Relaxed surfaces of LuH2 (Fm-3m)

Miller indices refer to the conventional cell with roughly a = 5.0 Å. A slab's termination, or an adsorbate's site, needn't be the most stable one. Unless it was free, the lattice is the bulk crystal's, which may come from another functional.

A (111) slab (6 H and 3 Lu atoms), relaxed in r2SCAN:
9
Lattice="3.5304 0 0 -1.7652 3.0574 0 0 0 22.4464" pbc="T T F"
H 1.765 1.019 7.486
Lu 0 0 8.422
H 0 2.038 9.034
H 0 0 10.489
Lu 0 2.038 11.223
H 1.765 1.019 11.958
H 0 2.038 13.412
Lu 1.765 1.019 14.024
H 0 0 14.961

A (111) slab with OH added as an adsorbate (19 H, 9 Lu and 1 O atoms), relaxed in r2SCAN with the first 15 atoms held:
29
Lattice="0 6.1149 0 -5.2956 3.0574 0 0 0 22.4464" pbc="T T F"
H -1.765 1.019 6.236
H -3.53 4.077 6.236
H 0 4.077 6.236
Lu 0 0 7.172
Lu -1.765 3.057 7.172
Lu -3.53 6.115 7.172
H -3.53 2.038 7.784
H 0 2.038 7.784
H -1.765 5.096 7.784
H 0 0 9.239
H -1.765 3.057 9.239
H -3.53 6.115 9.239
Lu -3.53 2.038 9.973
Lu 0 2.038 9.973
Lu -1.765 5.096 9.973
H -1.763 1.018 10.734
H -3.53 4.078 10.734
H -0.002 4.075 10.734
H -3.53 2.038 11.948
H 0 2.038 12.156
H -1.765 5.095 12.156
Lu -3.53 3.965 12.86
Lu -5.199 7.189 12.86
Lu -1.862 7.189 12.86
H -0.233 0.135 13.664
H -1.531 3.192 13.666
H -3.53 5.844 13.666
O -3.53 8.152 14.158
H -3.53 8.152 15.116

A (111) slab with OH added as an adsorbate (19 H, 9 Lu and 1 O atoms), relaxed in r2SCAN with the first 15 atoms held:
29
Lattice="0 6.1149 0 -5.2956 3.0574 0 0 0 22.4464" pbc="T T F"
H -1.765 1.019 6.236
H -3.53 4.077 6.236
H 0 4.077 6.236
Lu 0 0 7.172
Lu -1.765 3.057 7.172
Lu -3.53 6.115 7.172
H -3.53 2.038 7.784
H 0 2.038 7.784
H -1.765 5.096 7.784
H 0 0 9.239
H -1.765 3.057 9.239
H -3.53 6.115 9.239
Lu -3.53 2.038 9.973
Lu 0 2.038 9.973
Lu -1.765 5.096 9.973
H -1.789 1.033 10.707
H 0 4.049 10.707
H -3.507 4.09 10.707
H 0 0 11.576
H -3.486 2.013 12.203
H 0 2.09 12.203
H -1.81 5.07 12.203
Lu -1.746 1.008 12.765
Lu -3.55 4.066 12.765
Lu 0 4.099 12.765
H -1.765 3.057 13.741
H -3.531 6.115 13.741
O -0.001 0.001 14.001
H -0.001 0.001 14.962

A (111) slab with O2H added as an adsorbate (19 H, 9 Lu and 2 O atoms), relaxed in r2SCAN with the first 15 atoms held:
30
Lattice="0 6.1149 0 -5.2956 3.0574 0 0 0 22.4464" pbc="T T F"
H -1.765 1.019 6.236
H -3.53 4.077 6.236
H 0 4.077 6.236
Lu 0 0 7.172
Lu -1.765 3.057 7.172
Lu -3.53 6.115 7.172
H -3.53 2.038 7.784
H 0 2.038 7.784
H -1.765 5.096 7.784
H 0 0 9.239
H -1.765 3.057 9.239
H -3.53 6.115 9.239
Lu -3.53 2.038 9.973
Lu 0 2.038 9.973
Lu -1.765 5.096 9.973
H -3.531 4.078 10.706
H -5.293 7.134 10.692
H -1.766 7.134 10.672
H -3.529 2.079 12.148
H -1.81 5.067 12.148
H -5.25 5.079 12.15
Lu -5.289 7.14 12.745
Lu -1.761 7.13 12.712
Lu -3.537 4.044 13.114
H -1.585 2.993 13.636
H -0.182 6.066 13.555
H -3.514 6.233 13.596
O -3.665 2.807 15.158
O -3.651 4.284 15.182
H -2.819 2.614 15.589
